Relaxed structures from a DFT study of CH2C(C)N adsorbed on Si-terminated hexagonal MoSi2(10-11)

They can include metastable forms and reference structures, such as a clean host or a free molecule. Learned potentials proposed many of the starting structures, and made any amorphous part.

A slab (C3H2Mo18NSi42), relaxed in rev-vdW-DF2 with the first 27 atoms held:
66
Lattice="10.3614 0 0 -1.1248 10.3002 0 0 0 22.5" pbc="T T F"
Si 4.466 0.665 6
Si 9.451 2.389 6.018
Si 7.545 4.098 6
Si 2.169 5.822 6.018
Si 0.262 7.532 6
Si 5.248 9.255 6.018
Si 1.502 1.751 6.596
Si 4.58 5.184 6.596
Si 7.659 8.617 6.596
Si 7.383 1.099 7.139
Mo 5.476 2.832 7.148
Si 0.1 4.532 7.139
Mo 8.555 6.265 7.148
Si 3.179 7.965 7.139
Mo 1.273 9.699 7.148
Mo 9.818 0.487 7.717
Mo 2.536 3.92 7.717
Mo 5.614 7.354 7.717
Si 3.408 1.566 8.296
Mo 8.417 3.292 8.287
Si 6.487 4.999 8.296
Mo 1.134 6.726 8.287
Si -0.796 8.433 8.296
Mo 4.213 10.159 8.287
Si 0.491 2.657 8.839
Si 3.57 6.09 8.839
Si 6.649 9.524 8.839
Si 1.373 0.368 9.357
Si 6.364 2.088 9.426
Si 4.477 3.809 9.364
Si 9.438 5.529 9.415
Si 7.541 7.23 9.367
Si 2.156 9.009 9.412
Si 8.766 1.468 10.079
Si 1.473 4.928 10.1
Si 4.531 8.35 10.111
Mo 2.342 2.564 10.483
Mo 5.397 5.988 10.526
Mo 8.53 9.403 10.501
Si 4.293 0.844 10.55
Si 7.349 4.261 10.559
Si 0.066 7.635 10.572
Mo 2.493 7.099 11.055
Mo 6.75 0.143 11.246
Mo 9.779 3.619 11.191
Mo 5.273 3.037 11.597
Mo 8.317 6.481 11.611
Mo 1.103 9.971 11.593
Si 6.459 8.112 11.727
Si 0.29 1.269 11.803
Si 3.321 4.613 11.821
Si 7.674 2.439 12.232
Si 3.478 9.363 12.294
Si 0.274 5.751 12.396
Si 3.315 1.735 12.808
Si 6.344 5.132 12.85
Si 1.418 3.303 12.857
Si 9.208 8.424 12.917
Si 7.723 10.293 12.878
Si 4.165 6.418 13.101
C 2.896 7.824 13.2
N 0.593 8.722 13.295
C 1.484 7.728 13.569
C 0.939 6.438 14.1
H 1.711 5.797 14.542
H 0.104 6.58 14.8

A slab (C3H2Mo18NSi42), relaxed in rev-vdW-DF2 with the first 27 atoms held:
66
Lattice="10.3614 0 0 -1.1248 10.3002 0 0 0 22.5" pbc="T T F"
Si 4.466 0.665 6
Si 9.451 2.389 6.018
Si 7.545 4.098 6
Si 2.169 5.822 6.018
Si 0.262 7.532 6
Si 5.248 9.255 6.018
Si 1.502 1.751 6.596
Si 4.58 5.184 6.596
Si 7.659 8.617 6.596
Si 7.383 1.099 7.139
Mo 5.476 2.832 7.148
Si 0.1 4.532 7.139
Mo 8.555 6.265 7.148
Si 3.179 7.965 7.139
Mo 1.273 9.699 7.148
Mo 9.818 0.487 7.717
Mo 2.536 3.92 7.717
Mo 5.614 7.354 7.717
Si 3.408 1.566 8.296
Mo 8.417 3.292 8.287
Si 6.487 4.999 8.296
Mo 1.134 6.726 8.287
Si -0.796 8.433 8.296
Mo 4.213 10.159 8.287
Si 0.491 2.657 8.839
Si 3.57 6.09 8.839
Si 6.649 9.524 8.839
Si 1.371 0.377 9.398
Si 6.367 2.089 9.427
Si 4.466 3.801 9.358
Si 9.437 5.566 9.417
Si 7.536 7.231 9.379
Si 2.152 8.984 9.424
Si 1.473 4.915 10.108
Si 4.586 8.348 10.065
Si 8.779 1.489 10.173
Si 4.272 0.844 10.543
Mo 2.348 2.56 10.52
Mo 5.445 5.996 10.458
Mo 8.487 9.384 10.466
Si 7.314 4.192 10.61
Si 0.053 7.698 10.595
Mo 9.752 3.708 11.127
Mo 6.712 0.169 11.177
Mo 2.533 7.093 11.153
Mo 5.238 3.046 11.571
Mo 1.037 9.927 11.632
Mo 8.363 6.444 11.697
Si 3.397 4.752 11.764
Si 6.486 8.114 11.84
Si 0.313 1.309 12.075
Si 3.467 9.323 12.206
Si 7.504 2.325 12.419
Si 0.623 6.067 12.376
Si 8.77 0.027 12.783
Si 3.433 1.585 12.833
Si 6.173 5.154 12.795
Si 4.563 6.921 12.821
Si 9.32 8.616 12.831
C 9.537 5.085 12.896
N 0.28 2.961 13.017
Si 2.054 3.398 13.142
C 9.506 3.72 13.355
C 8.358 3.025 14.015
H 7.691 3.733 14.523
H 8.7 2.258 14.721
